Relaxed surfaces of ThPbO4 (P21/c)

Miller indices refer to the conventional cell with roughly a = 10.6 Å, b = 11.4 Å, c = 5.5 Å, beta = 90.2°. A slab's termination, or an adsorbate's site, needn't be the most stable one. Unless it was free, the lattice is the bulk crystal's, which may come from another functional.

A (100) slab (32 O, 8 Pb and 8 Th atoms), relaxed in r2SCAN+rVV10:
48
Lattice="5.5142 0 0 0 11.4146 0 0 0 25.9161" pbc="T T F"
Pb 4.285 1.67 7.63
Pb 1.527 4.037 7.63
O 0.688 2.166 8.611
O 3.445 3.541 8.611
O 3.413 6.444 8.881
O 0.656 10.678 8.881
O 3.45 0.4 9.163
O 0.693 5.307 9.163
O 3.885 7.727 9.35
O 1.128 9.395 9.35
Pb 1.594 0.978 10.151
Pb 4.351 4.729 10.151
Th 1.54 7.237 10.288
Th 4.297 9.885 10.288
O 0.122 0.085 11.515
O 2.294 2.437 11.498
O 5.051 3.27 11.498
O 2.879 5.622 11.515
O 0.136 6.025 11.639
O 2.893 11.097 11.639
O 2.753 8.418 11.802
O 5.51 8.704 11.802
Th 4.101 1.481 12.752
Th 1.344 4.226 12.752
Th 4.254 7.188 13.164
Th 1.497 9.933 13.164
O 0.089 2.71 14.114
O 2.846 2.997 14.114
O 2.705 0.317 14.277
O 5.462 5.39 14.277
O 2.719 5.792 14.401
O 0.547 8.145 14.418
O 3.304 8.977 14.418
O 5.476 11.33 14.401
Th 1.301 1.53 15.628
Th 4.058 4.177 15.628
Pb 1.247 6.685 15.765
Pb 4.004 10.437 15.765
O 4.47 2.019 16.566
O 1.713 3.688 16.566
O 4.906 6.108 16.753
O 2.149 11.014 16.753
O 4.942 0.737 17.035
O 2.185 4.971 17.035
O 2.153 7.874 17.305
O 4.91 9.248 17.305
Pb 4.071 7.377 18.287
Pb 1.314 9.745 18.287

A (221) slab (128 O, 32 Pb and 32 Th atoms), relaxed in r2SCAN+rVV10:
192
Lattice="15.23 0 0 -7.305 13.7518 0 0 0 27.8932" pbc="T T F"
O -4.412 10.041 7.714
O -0.792 3.233 7.966
O 9.679 2.81 8.133
O 8.588 7.508 8.059
O -1.104 10.135 8.103
O 2.711 3.402 8.19
O 6.408 3.082 8.267
O 0.654 0.114 8.438
O 4.676 0.379 8.353
O 0.696 6.959 8.436
O 5.937 9.74 8.37
O 2.643 10.185 8.376
O 11.882 0.162 8.464
O 4.635 6.959 8.501
O 8.021 0.044 8.699
O -3.382 6.893 8.659
Pb 6.625 7.812 8.787
Pb -2.946 11.144 8.782
Th 2.686 1.246 9.042
Th 13.927 1.362 8.977
Th 0.689 4.563 8.969
Th 4.601 4.588 9.018
Pb 10.231 8.416 8.962
Pb 10.008 0.942 9.061
Pb 8.231 4.028 9.075
O 6.8 5.566 9.093
Th 0.753 11.356 9.137
Th -1.182 8.007 9.177
Th 4.602 11.292 9.22
Pb 6.303 1.207 9.322
Th 2.669 8.01 9.305
O -4.51 12.485 9.341
Pb 8.676 11.925 9.409
Pb 11.916 4.895 9.451
O 12.266 2.874 9.806
O -1.305 5.609 9.844
O 2.657 5.588 9.786
O 8.688 9.863 9.847
O 6.63 12.444 9.809
O 2.668 12.44 9.881
O 0.747 2.45 9.98
O 9.851 5.078 10.013
O -3.107 9.348 10.023
O -1.41 11.951 10.017
O 0.688 9.247 10.067
O 4.426 2.583 10.178
O 7.87 2.379 10.457
O 4.107 9.363 10.527
O 6.775 7.861 10.939
O 10.41 1.121 11.116
O 10.046 7.9 11.14
O 13.894 1.175 11.318
O 5.856 0.649 11.439
O 2.54 0.897 11.385
O 4.751 5.26 11.356
O -1.244 7.931 11.462
O 0.689 4.816 11.586
O 2.201 7.567 11.606
O 0.691 11.666 11.577
O 4.629 11.793 11.6
O 8.731 12.129 11.574
O 11.951 4.864 11.7
Pb 8.287 9.133 11.901
O 7.842 4.803 12.019
Pb 2.7 5.562 12.057
Pb -1.3 12.396 12.15
Th 11.935 2.458 12.217
O -3.344 11.652 12.215
Pb 4.352 2.03 12.265
Th 0.669 2.441 12.277
Pb 6.321 6.246 12.335
Th -3.252 9.229 12.333
Th 2.644 12.846 12.263
Th 6.579 12.792 12.3
Th 9.955 5.847 12.363
Th -1.267 5.817 12.49
Th 0.715 9.164 12.458
Pb 4.653 9.645 12.537
O 6.686 10.352 12.497
Pb 7.97 2.654 12.564
O 2.793 3.421 12.568
Pb -4.931 12.92 12.717
O -1.316 3.422 12.95
O -1.275 10.216 13.029
O 8.43 0.671 13.105
O 9.944 3.456 13.062
O 4.777 7.606 13.146
O 2.67 10.361 13.072
O 11.981 0.309 13.206
O -3.297 7.115 13.233
O 8.105 7.342 13.221
O 9.836 9.797 13.183
O 5.956 2.906 13.287
O 0.531 0.401 13.424
O 3.876 0.421 13.694
O 0.203 7.2 13.703
O 2.809 5.696 14.199
O -0.823 12.67 14.19
O 6.154 5.717 14.469
O 0.729 3.211 14.607
O 9.934 5.809 14.687
O 4.774 10.073 14.711
O -5.397 12.263 14.748
O 6.505 12.528 14.673
O 2.677 12.754 14.661
O 11.971 2.662 14.831
O -1.745 5.446 14.788
O -3.29 9.508 14.821
O 8.001 2.695 14.943
O 0.655 9.654 14.864
Pb 4.31 6.95 15.176
O 3.892 2.697 15.325
Pb -1.285 3.464 15.329
Th 7.952 0.301 15.403
O 7.924 9.518 15.396
Pb -5.273 10.224 15.356
Th -1.335 10.705 15.435
Th 11.96 0.27 15.531
Th 6.016 3.676 15.616
Pb 2.333 4.087 15.629
Th -3.264 7.023 15.63
Th 8.031 7.077 15.594
Th 2.632 10.641 15.56
Pb -6.941 13.624 15.558
Th 9.98 3.659 15.676
Pb 0.68 7.474 15.744
O 2.724 8.217 15.678
Pb 3.985 0.556 15.836
O 14.073 1.315 15.874
Pb 6.323 10.736 15.993
O 9.964 1.253 16.193
O 5.996 1.302 16.307
O 5.879 7.74 16.319
O 9.981 8.076 16.293
O -1.311 8.203 16.316
O -2.821 12.302 16.288
O 0.624 11.938 16.431
O 1.934 0.858 16.537
O 4.145 5.221 16.508
O 0.829 5.468 16.454
O 8.021 4.942 16.575
O 11.505 4.996 16.778
O 4.564 11.969 16.754
O 7.835 12.008 16.954
O -1.185 3.738 17.436
O -4.727 10.506 17.366
O 2.259 3.534 17.715
O -1.308 10.622 17.826
O 12.064 1.039 17.88
O 5.938 3.667 17.913
O 0.79 7.919 17.876
O 2.487 10.521 17.87
O 7.99 0.509 18.049
O -3.288 7.429 18.012
O 5.922 10.006 18.046
O 4.028 0.529 18.107
O 9.649 3.243 18.087
O 7.98 7.425 18.085
Pb 9.999 1.223 18.442
Pb 5.934 7.944 18.485
Pb 0.382 4.911 18.572
O 3.89 7.384 18.552
Th -3.289 11.859 18.588
Th 10.008 8.578 18.673
Th 0.562 11.863 18.716
O -0.115 0.552 18.801
Pb 13.684 2.09 18.819
Pb 11.907 5.175 18.832
Th -1.373 8.514 18.756
Th 2.084 1.529 18.875
Th 5.996 1.554 18.925
Th 7.988 4.756 18.916
Th 3.999 4.871 18.851
Pb 4.379 11.453 18.931
Pb 2.326 8.725 19.111
Pb 7.985 12.057 19.106
O -1.336 6.073 19.194
O 2.762 12.976 19.235
O 10.033 5.956 19.429
O -5.255 12.911 19.393
O 2.009 5.739 19.541
O 6.031 6.003 19.455
O -3.263 9.684 19.518
O 8.673 10.129 19.524
O -1.316 12.91 19.457
O 0.277 3.035 19.626
O 3.974 2.715 19.703
O 12.236 3.307 19.76
O 0.484 9.734 19.79
O 6.022 12.362 19.835
O 7.477 2.884 19.927
O 3.792 9.828 20.179

A (22-1) slab (128 O, 32 Pb and 32 Th atoms), relaxed in r2SCAN+rVV10:
192
Lattice="15.3514 0 0 7.3681 13.7181 0 0 0 27.8298" pbc="T T F"
O 14.016 4.108 8.046
O 3.575 3.736 8.113
O 6.814 11.177 8.08
O 10.448 11.295 8.123
O 0.947 1.367 8.232
O 6.882 3.995 8.237
O 4.548 8.416 8.226
O 15.075 10.543 8.226
O 10.535 4.294 8.291
O 8.624 7.865 8.395
O 12.615 7.961 8.415
O 18.289 11.218 8.382
O 8.799 0.899 8.469
O 4.721 0.917 8.592
O 12.908 1.046 8.631
O 16.627 7.854 8.676
Pb 8.528 12.121 8.909
Pb 2.82 1.954 9.014
Pb 14.586 2.385 9.035
Th 12.488 5.456 9.04
Pb 14.514 8.741 9.002
Th 10.532 8.968 9.035
Pb 5.017 4.943 9.075
Th 8.609 5.474 9.108
Th 6.608 8.883 9.07
Th 16.299 12.25 9.14
Th 6.882 1.905 9.203
Th 10.74 2.104 9.159
O 6.403 6.494 9.244
Th 20.222 12.43 9.185
Pb 18.325 9.192 9.257
Pb 11.928 12.562 9.335
Pb 16.619 5.834 9.432
O 14.584 6.488 9.75
O 14.068 13.078 9.688
O 16.381 3.801 9.793
O 10.583 6.605 9.797
O 9.968 13.423 9.779
O 18.195 13.44 9.909
O 3.339 5.997 9.962
O 8.651 10.225 10.004
O 12.241 10.528 9.966
O 8.74 3.288 10.121
O 12.398 3.425 10.081
O 20.376 10.338 10.091
O 22.316 13.055 10.074
O 16.82 10.257 10.411
O 5.399 3.313 10.451
O 2.769 2.053 11.131
O 14.259 8.897 11.097
O 14.64 2.118 11.223
O 8.403 6.049 11.34
O 10.61 8.845 11.293
O 10.737 1.913 11.447
O 18.765 8.49 11.366
O 6.768 8.745 11.422
O 7.342 1.481 11.454
O 12.566 5.727 11.494
O 20.147 12.542 11.601
O 16.141 12.562 11.598
O 12.08 12.912 11.558
O 16.59 5.946 11.67
O 5.286 5.716 11.97
Pb 12.494 9.97 12.029
Pb 14.127 13.294 12.109
Th 16.491 3.44 12.229
Pb 18.644 6.565 12.181
Th 14.467 6.822 12.248
O 8.942 12.533 12.219
Pb 8.871 2.929 12.284
Th 12.539 3.347 12.347
Th 10.548 6.678 12.254
Th 22.153 13.606 12.287
Pb 3.073 0.289 12.377
Th 20.234 10.102 12.363
Th 8.816 10.221 12.35
Pb 16.156 10.39 12.424
Th 18.206 13.52 12.376
Pb 5.168 3.548 12.517
O 10.39 4.382 12.567
Pb 6.913 6.922 12.58
O 14.131 11.159 12.689
O 3.202 4.355 12.924
O 14.556 4.456 12.968
O 18.165 11.053 12.983
O 4.7 1.589 13.134
O 6.783 11.172 13.087
O 12.777 1.154 13.241
O 1.167 1.335 13.179
O 7.202 3.836 13.184
O 8.793 8.057 13.246
O 12.588 8.104 13.15
O 16.016 8.46 13.216
O 10.952 10.741 13.241
O 9.317 1.262 13.612
O 5.239 8.05 13.589
O 18.095 6.725 14.24
O 14.017 13.514 14.218
O 12.382 4.035 14.588
O 7.319 6.316 14.614
O 14.541 6.719 14.584
O 16.132 10.94 14.646
O 10.557 13.622 14.588
O 16.552 3.604 14.743
O 10.747 6.671 14.68
O 18.634 13.187 14.696
O 22.168 13.441 14.65
O 5.17 3.723 14.846
O 8.778 10.319 14.862
O 20.133 10.42 14.906
O 9.203 3.617 15.141
Pb 16.421 7.854 15.25
O 12.944 10.394 15.263
Pb 18.167 11.227 15.312
Pb 7.179 4.385 15.405
Pb 12.893 0.768 15.453
Th 1.181 1.169 15.542
Th 5.129 1.255 15.454
Th 14.519 4.555 15.479
Th 3.101 4.674 15.467
Th 10.796 11.428 15.482
Pb 14.463 11.846 15.545
O 14.393 2.243 15.61
Th 8.868 7.953 15.581
Th 12.786 8.098 15.576
Pb 4.691 8.211 15.649
Th 6.844 11.335 15.601
Pb 9.208 1.482 15.721
Pb 10.841 4.805 15.801
O 18.048 9.06 15.86
O 3.187 2.234 16.229
O 7.193 2.214 16.231
O 6.745 8.829 16.16
O 11.255 1.863 16.271
O 10.769 9.048 16.335
O 16.567 6.031 16.408
O 12.598 12.863 16.383
O 15.993 13.294 16.376
O 12.725 5.93 16.536
O 4.57 6.286 16.464
O 14.931 8.727 16.49
O 8.695 12.658 16.606
O 9.076 5.878 16.733
O 20.565 12.723 16.699
O 6.514 4.518 17.419
O 17.935 11.462 17.378
O 2.959 4.437 17.739
O 10.936 11.351 17.748
O 14.594 11.488 17.708
O 1.018 1.721 17.756
O 14.683 4.551 17.826
O 5.14 1.336 17.921
O 11.093 4.247 17.863
O 19.996 8.778 17.868
O 12.752 8.171 18.032
O 6.954 10.975 18.037
O 13.366 1.352 18.051
O 9.267 1.698 18.142
O 8.751 8.288 18.08
Pb 6.716 8.941 18.397
Pb 11.407 2.213 18.495
Th 3.112 2.345 18.645
Pb 5.009 5.584 18.573
O 16.932 8.281 18.585
Th 16.453 12.87 18.626
Th 7.036 2.525 18.69
Th 14.726 9.301 18.722
Th 12.595 12.671 18.671
Th 12.803 5.807 18.794
Th 16.727 5.893 18.76
Pb 8.82 6.035 18.827
Th 10.847 9.32 18.79
Pb 18.318 9.833 18.755
Pb 8.748 12.391 18.794
Pb 20.515 12.821 18.816
Pb 14.807 2.655 18.92
O 3.059 0.012 19.199
O 11.246 0.141 19.238
O 6.708 6.921 19.154
O 7.167 0.159 19.361
O 5.045 3.557 19.448
O 10.72 6.814 19.414
O 14.71 6.911 19.435
O 12.799 10.481 19.539
O 8.259 4.233 19.604
O 3.435 6.359 19.604
O 16.453 10.781 19.593
O 22.388 13.409 19.597
O 12.886 3.481 19.706
O 16.521 3.599 19.749
O 19.759 11.04 19.717
O 9.319 10.668 19.784

A (111) slab (96 O, 24 Pb and 24 Th atoms), relaxed in r2SCAN+rVV10:
144
Lattice="11.9022 0 0 2.5157 12.4246 0 0 0 29.8849" pbc="T T F"
O 11.291 5.921 7.648
O 6.824 12.235 7.685
O 8.232 8.593 8.538
Pb 7.444 10.555 8.593
O 4.322 2.903 8.714
Th 2.931 1.299 8.833
O 8.312 6.008 8.765
Pb 10.032 7.303 8.799
O 5.668 9.388 8.75
O 3.481 12.371 8.883
Pb 11.869 4.515 8.998
O 11.398 8.763 9.016
O 10.207 3.16 9.194
O 0.951 2.641 9.392
O 11.617 12.004 9.583
O 4.645 5.868 9.668
Th 6.407 7.296 9.66
Th 11.008 0.984 9.879
O 7.22 2.803 9.875
O 2.246 8.956 10.002
Th 4.014 10.407 10.044
Pb 8.658 4.299 10.103
O 8.692 11.043 10.204
O 1.37 5.153 10.391
O 10.455 5.749 10.402
O 5.808 11.955 10.365
Pb 7.482 0.475 10.649
Th 5.14 3.714 10.582
Th 12.175 9.839 10.845
Th 2.803 6.865 10.906
O 4.683 8.2 10.923
O 3.286 2.226 11.043
O 6.993 5.466 11.06
O 14.03 11.516 11.069
O 5.728 1.315 11.359
O 9.247 1.363 11.442
O 10.24 8.439 11.481
O 7.128 8.486 11.623
O 11.685 1.8 12.013
Th 1.528 3.34 12.021
Pb 8.716 9.798 12.045
O 3.412 4.886 12.064
O 12.77 7.681 12.054
O 10.389 11.244 12.143
Pb 3.98 0.409 12.207
O 9.057 4.13 12.261
Pb 10.933 6.555 12.374
O 4.345 10.437 12.385
O 11.913 4.797 13
Pb 5.351 8.643 12.975
O 7.173 11.002 13.049
O 5.825 3.895 13.089
O 2.143 0.952 13.192
Pb 9.754 2.346 13.214
Pb 7.524 5.363 13.203
O 3.415 7.529 13.24
O 12.804 10.275 13.185
Th 2.819 11.902 13.319
O 9.126 6.686 13.558
O 5.92 6.641 13.675
O 7.922 1.361 13.926
O 4.637 1.238 14.146
O 2.158 3.641 14.237
O 9.178 9.673 14.191
O 10.373 0.424 14.312
Th 4.032 5.332 14.254
Th 11.014 11.472 14.402
Th 13.465 8.406 14.459
Pb 6.292 2.432 14.641
O 11.581 7.046 14.557
O 10.713 3.051 14.915
O 5.957 9.176 14.927
O 7.785 4.046 14.958
O 3.028 10.171 14.97
Pb 7.45 10.79 15.244
O 2.161 6.176 15.328
Th 12.179 4.815 15.426
Th 2.727 1.75 15.483
O 0.853 0.373 15.573
Th 9.71 7.89 15.631
O 11.584 9.581 15.648
O 4.563 3.549 15.694
O 9.104 11.984 15.739
O 5.819 11.861 15.959
O 7.822 6.581 16.21
O 4.615 6.536 16.327
Th 10.923 1.319 16.566
O 10.327 5.692 16.645
O 0.937 2.947 16.7
Pb 6.217 7.858 16.681
Pb 3.987 10.876 16.671
O 11.599 12.27 16.693
O 6.569 2.219 16.836
O 7.917 9.327 16.796
Pb 8.39 4.579 16.91
O 1.828 8.425 16.884
O 9.396 2.785 17.5
Pb 2.809 6.667 17.51
O 4.685 9.091 17.624
Pb 7.245 0.389 17.678
O 3.352 1.978 17.741
Pb 5.026 3.424 17.84
O 12.874 5.54 17.831
O 10.329 8.335 17.821
Th 12.213 9.882 17.864
O 13.959 11.422 17.872
O 6.613 4.736 18.262
O 3.501 4.783 18.404
O 4.494 11.859 18.443
O 8.013 11.907 18.526
O 11.614 1.706 18.816
O 6.748 7.755 18.825
O 10.455 10.996 18.842
Th 1.567 3.383 19.04
O 9.058 5.022 18.962
Th 10.939 6.357 18.979
Pb 3.744 0.322 19.236
Th 8.601 9.507 19.303
O 7.934 1.267 19.52
O 3.287 7.473 19.483
O 12.371 8.069 19.494
O 5.049 2.178 19.681
Th 9.728 2.815 19.841
Pb 5.084 8.923 19.782
O 11.496 4.266 19.883
O 6.522 10.418 20.01
Th 2.733 12.238 20.005
Th 7.334 5.926 20.225
O 9.096 7.354 20.217
O 2.124 1.218 20.302
O 12.791 10.581 20.493
O 3.535 10.062 20.691
O 2.343 4.458 20.869
Pb 1.872 8.707 20.887
O 10.26 0.851 21.001
O 8.074 3.834 21.134
Pb 3.709 5.919 21.086
O 5.429 7.214 21.119
Th 10.811 11.923 21.051
O 9.419 10.319 21.171
Pb 6.297 2.667 21.292
O 5.51 4.629 21.347
O 6.918 0.987 22.2
O 2.45 7.301 22.237

A (22-1) slab (128 O, 32 Pb and 32 Th atoms), relaxed in r2SCAN+rVV10:
192
Lattice="15.3514 0 0 7.3681 13.7181 0 0 0 29.8874" pbc="T T F"
O 8.027 9.68 8.646
O 18.559 6.114 9.095
O 18.127 13.314 9.093
O 21.77 13.483 9.08
O 11.021 12.754 9.162
O 12.23 3.422 9.271
O 15.952 10.399 9.294
O 6.668 6.446 9.369
O 20.014 10.026 9.407
O 4.854 3.076 9.463
O 15.901 3.276 9.548
O 10.707 6.539 9.495
O 14.258 13.267 9.49
O 8.952 3.183 9.583
O 12.723 9.918 9.609
Pb 16.316 7.414 9.657
O 8.732 10.191 9.821
Pb 12.502 0.512 9.896
Th 6.522 11.131 10.037
Th 4.874 0.725 10.091
Th 2.876 4.161 10.092
Th 6.758 4.249 10.149
Pb 10.571 4.486 10.13
Th 4.602 7.625 10.145
Th 8.492 7.705 10.108
Th 18.001 10.979 10.141
Th 8.876 0.8 10.206
O 2.619 1.619 10.199
Pb 10.909 10.998 10.195
Pb 0.597 1.002 10.276
Pb 14.039 3.895 10.254
Pb 14.363 11.242 10.293
Pb 12.47 7.767 10.408
O 17.9 8.669 10.421
O 10.637 8.793 10.838
O 13.984 1.763 10.864
O 6.848 1.856 10.862
O 12.935 5.69 10.884
O 6.596 8.736 10.908
O 8.621 5.535 10.977
O 14.53 8.116 10.958
O 19.991 12.364 11.018
O 8.159 12.731 11.016
O 10.985 1.461 11.086
O 4.759 5.429 11.15
O 16.379 12.439 11.121
O 16.707 5.619 11.204
O 12.553 12.199 11.358
O 10.149 11.039 12.175
O 14.347 4.066 12.348
O 10.722 4.236 12.279
O 6.598 11.003 12.342
O 3.234 3.662 12.372
O 6.805 4.073 12.407
O 14.75 10.608 12.396
O 4.683 1.049 12.46
O 0.881 1.395 12.518
O 8.596 7.823 12.515
O 4.414 8.098 12.471
O 18.13 10.872 12.498
O 8.812 0.983 12.577
O 12.497 7.891 12.684
O 16.565 7.82 13.122
Pb 14.559 8.617 13.105
Pb 8.495 12.147 13.061
O 12.961 0.928 13.267
Pb 2.82 1.844 13.314
Th 6.825 1.908 13.297
Th 10.827 1.985 13.317
Pb 4.833 5.139 13.273
Th 8.562 5.479 13.338
Th 12.536 5.504 13.334
Pb 16.485 5.54 13.268
Th 6.554 8.827 13.298
Th 10.472 8.95 13.315
Th 16.199 12.221 13.417
Th 20.179 12.332 13.377
Pb 14.547 2.293 13.506
Pb 12.153 12.533 13.457
O 6.429 6.488 13.583
Pb 18.228 9.015 13.61
O 14.132 13.245 13.699
O 10.168 13.349 13.779
O 14.622 6.308 14.016
O 10.548 6.529 14.042
O 18.134 13.318 14.088
O 8.752 3.275 14.231
O 12.548 3.412 14.237
O 16.263 3.654 14.237
O 18.436 5.878 14.21
O 8.578 10.237 14.187
O 12.014 10.584 14.234
O 20.17 10.177 14.274
O 6.987 12.973 14.261
O 5.175 3.349 14.466
O 16.677 10.256 14.725
O 14.025 8.739 15.163
O 2.808 1.929 15.422
O 8.364 6.023 15.626
O 10.533 8.819 15.613
O 7.071 1.624 15.65
O 10.787 1.866 15.651
O 14.583 2.003 15.657
O 18.688 8.411 15.653
O 6.774 8.759 15.7
O 12.266 13.118 15.677
O 12.568 5.678 15.799
O 20.155 12.467 15.845
O 16.081 12.688 15.871
O 5.184 5.646 16.108
O 16.571 5.751 16.188
Pb 12.474 9.981 16.277
O 8.922 12.508 16.305
Pb 8.787 2.984 16.381
Pb 18.55 6.463 16.431
Th 10.523 6.664 16.51
Th 14.504 6.775 16.471
Th 22.141 13.516 16.549
Pb 3.15 0.139 16.615
Th 12.508 3.293 16.57
Pb 5.163 3.433 16.574
Th 16.51 3.369 16.59
O 10.374 4.35 16.62
Th 20.23 10.046 16.572
Th 8.798 10.169 16.59
Pb 14.217 13.456 16.62
Th 18.167 13.492 16.554
Pb 6.857 6.849 16.826
Pb 16.144 10.379 16.783
O 14.138 11.175 16.766
O 18.206 11.104 17.203
O 14.523 4.295 17.31
O 7.102 3.883 17.369
O 3.3 4.229 17.427
O 12.572 8.123 17.389
O 10.937 10.897 17.416
O 6.755 11.172 17.372
O 1.178 1.205 17.48
O 8.987 1.211 17.54
O 4.749 1.616 17.515
O 8.753 7.992 17.546
O 15.952 8.387 17.492
O 12.613 1.042 17.609
O 5.203 7.957 17.712
O 18.15 6.797 18.53
O 13.996 13.376 18.683
O 10.592 13.567 18.738
O 12.349 3.817 18.801
O 14.323 6.557 18.766
O 7.192 6.265 18.871
O 10.712 6.631 18.869
O 16.173 10.879 18.929
O 22.082 13.46 18.91
O 16.486 3.421 19.025
O 9.351 3.515 19.023
O 20.066 10.203 19.049
O 8.755 10.26 18.98
O 17.767 13.306 19.004
O 12.803 10.327 19.466
Pb 18.233 11.229 19.48
Pb 9.296 1.383 19.633
Pb 7.386 4.276 19.612
Pb 16.339 7.754 19.594
Th 1.225 1.029 19.738
O 5.364 3.659 19.688
Th 14.459 4.478 19.681
Pb 4.443 7.998 19.693
Th 12.702 8.017 19.747
Th 10.749 11.371 19.742
Pb 12.763 0.792 19.757
Th 5.107 1.117 19.796
Th 3.11 4.553 19.796
Th 6.859 11.29 19.779
Th 8.829 7.865 19.851
Pb 10.833 4.766 19.992
O 6.619 8.805 20.067
Pb 14.387 11.581 20.23
O 7.433 2.002 20.339
O 14.382 2.095 20.304
O 17.98 9.078 20.279
O 3.129 2.202 20.425
O 16.444 5.729 20.398
O 19.996 12.457 20.393
O 10.689 8.97 20.48
O 8.683 12.55 20.519
O 11.105 1.855 20.617
O 14.751 8.597 20.593
O 4.33 6.242 20.725
O 8.933 5.512 20.808
O 12.576 5.681 20.795
O 12.143 12.881 20.792
O 7.325 9.316 21.241

A (221) slab (128 O, 32 Pb and 32 Th atoms), relaxed in r2SCAN+rVV10:
192
Lattice="15.23 0 0 -7.305 13.7518 0 0 0 29.7359" pbc="T T F"
O 2.645 1.891 8.442
O 7.696 10.743 8.45
O 10.339 1.246 8.917
O 5.703 0.424 9.117
O 13.993 0.794 9.088
O -2.588 5.019 9.074
O 2.301 6.98 9.08
O 6.706 7.757 9.141
O 2.633 0.642 9.19
O 10.569 7.764 9.156
O 8.778 11.331 9.238
O 8.637 4.426 9.315
Pb -0.702 12.261 9.422
O 4.6 4.446 9.451
O -0.636 8.873 9.491
O 4.819 10.958 9.513
O -2.75 11.194 9.488
O 0.689 4.318 9.583
Pb 12.203 1.832 9.78
Pb 2.866 12.646 9.814
Th 8.557 8.905 9.891
Th 0.738 1.932 9.998
Pb 2.688 5.167 10.026
Th 6.611 5.577 9.969
Th 10.588 5.579 9.988
Th -2.807 8.941 10.003
Th 4.638 1.968 10.083
Th 6.683 12.288 10.059
Pb 8.846 2.419 10.216
Pb 4.931 9.011 10.221
Pb 1.131 8.277 10.271
Th -4.525 12.311 10.339
Pb -1.091 5.155 10.451
O 10.87 3.283 10.598
O 6.716 3.046 10.682
O 8.514 0.357 10.761
O -1.404 2.858 10.833
O 8.591 6.757 10.84
O 4.821 7.026 10.814
O 2.72 9.473 10.786
O -4.733 9.929 10.791
O 4.749 13.674 10.828
O 2.607 2.976 10.903
O -6.587 13.541 10.943
O 6.815 9.978 10.99
O -2.772 6.853 11.102
O 0.4 6.541 11.327
O -3.177 13.695 11.467
O -0.491 12.006 11.764
O 3.015 5.412 12.084
O 2.779 12.186 12.124
O 6.587 5.448 12.253
O -2.58 9.572 12.292
O 8.752 2.691 12.432
O 10.424 5.309 12.356
O 6.626 12.301 12.354
O 0.616 2.181 12.501
O 4.656 2.368 12.523
O -1.459 4.931 12.562
O 0.564 9.031 12.642
O 4.681 9.107 12.582
O 8.658 9.066 12.634
O -5.057 11.905 12.579
Pb 0.945 13.352 12.774
O 11.901 2.164 13.078
Pb -4.616 9.888 13.053
Pb -1.311 2.892 13.152
Th 6.603 3.291 13.217
Th 2.652 3.36 13.223
Pb -2.97 6.373 13.228
Th 4.618 6.725 13.167
Th 8.578 6.735 13.208
Th 2.718 10.131 13.227
Pb -0.959 10.527 13.246
Th 4.631 13.492 13.207
Th -6.611 13.492 13.344
O 6.689 0.864 13.421
Th 6.658 10.116 13.385
Pb 4.655 0.183 13.496
Pb 0.65 6.905 13.474
Pb 10.298 3.451 13.58
O 10.723 7.746 13.559
O 2.614 7.738 13.949
O 6.607 7.697 13.905
O 13.928 0.745 13.974
O 2.671 0.927 14.006
O 1.086 4.929 14.017
O 9.806 0.322 14.076
O 4.644 11.378 14.116
O 0.817 11.568 14.129
O -2.517 11.887 14.113
O 4.648 4.593 14.163
O -1.342 7.302 14.162
O 8.416 4.702 14.377
O 11.811 4.658 14.563
O 8.139 11.51 14.551
O -0.834 3.162 15.185
O -4.506 10.014 15.172
O -1.111 9.97 15.359
O 9.822 2.785 15.623
O 6.488 3.104 15.607
O 2.661 3.294 15.62
O 8.647 7.37 15.574
O 2.657 10.079 15.573
O 4.804 0.598 15.66
O 6.219 9.743 15.719
O 4.634 13.745 15.729
O 0.682 0.175 15.762
O 4.691 6.934 15.787
O 0.698 6.975 15.831
Pb 9.955 0.737 16.24
O -3.418 6.926 16.177
Pb -2.993 11.221 16.156
O 7.921 0.056 16.315
Pb 6.655 7.767 16.261
Th 13.916 1.179 16.392
Th 0.647 4.556 16.35
Th 2.674 1.18 16.529
Pb 8.264 4.145 16.49
Th 4.587 4.541 16.508
Th -1.273 7.937 16.528
Pb 10.275 8.299 16.507
Th 4.653 11.312 16.513
Th 0.702 11.381 16.519
Th 2.687 7.947 16.568
Pb 8.616 11.78 16.583
Pb 11.921 4.784 16.683
O -4.597 12.508 16.658
Pb 6.36 1.32 16.962
O -1.353 5.606 17.102
O 6.741 5.641 17.094
O 12.362 2.767 17.157
O 2.624 5.565 17.154
O 8.764 9.741 17.173
O 2.649 12.303 17.213
O 6.689 12.491 17.235
O -1.447 11.981 17.304
O 0.679 2.371 17.382
O 9.885 5.1 17.444
O -3.119 9.363 17.38
O 0.718 9.224 17.483
O 4.526 2.486 17.612
O 4.29 9.26 17.652
O 7.796 2.666 17.972
O 10.482 0.977 18.269
O 6.905 8.131 18.409
O 10.077 7.819 18.634
O 0.49 4.694 18.746
O 13.892 1.131 18.792
O 4.698 11.696 18.833
O 2.556 0.998 18.908
O 12.038 4.743 18.944
O 2.484 7.646 18.922
O -1.286 7.915 18.896
O 8.709 11.814 18.903
O 6.096 0.564 18.975
O 4.585 5.199 18.95
O -3.565 11.389 19.138
O 0.589 11.626 19.054
Pb 8.396 9.517 19.285
Th 11.83 2.361 19.396
Pb 2.374 5.661 19.515
Pb 6.174 6.395 19.465
Pb -1.541 12.253 19.52
Th 0.622 2.384 19.677
Th 10.112 5.731 19.733
Th -3.283 9.093 19.747
Pb 4.617 9.505 19.71
Th 2.667 12.704 19.652
Th 6.567 12.74 19.738
Th -1.252 5.767 19.845
Th 0.694 9.095 19.766
Pb 4.439 2.026 19.922
Pb -4.898 12.84 19.956
O 10.055 3.478 20.248
O 2.486 3.714 20.223
O 7.941 5.799 20.245
O 6.616 10.354 20.153
Pb 8.007 2.411 20.313
O 2.705 10.226 20.285
O -1.332 10.246 20.421
O 11.977 0.278 20.545
O -1.473 3.341 20.498
O 0.617 0.126 20.648
O 8.907 0.496 20.619
O -3.264 6.908 20.579
O 0.599 6.915 20.595
O 5.004 7.692 20.656
O 9.893 9.653 20.662
O -3.034 13.426 20.819
O -0.391 3.929 21.286
O 4.66 12.781 21.293
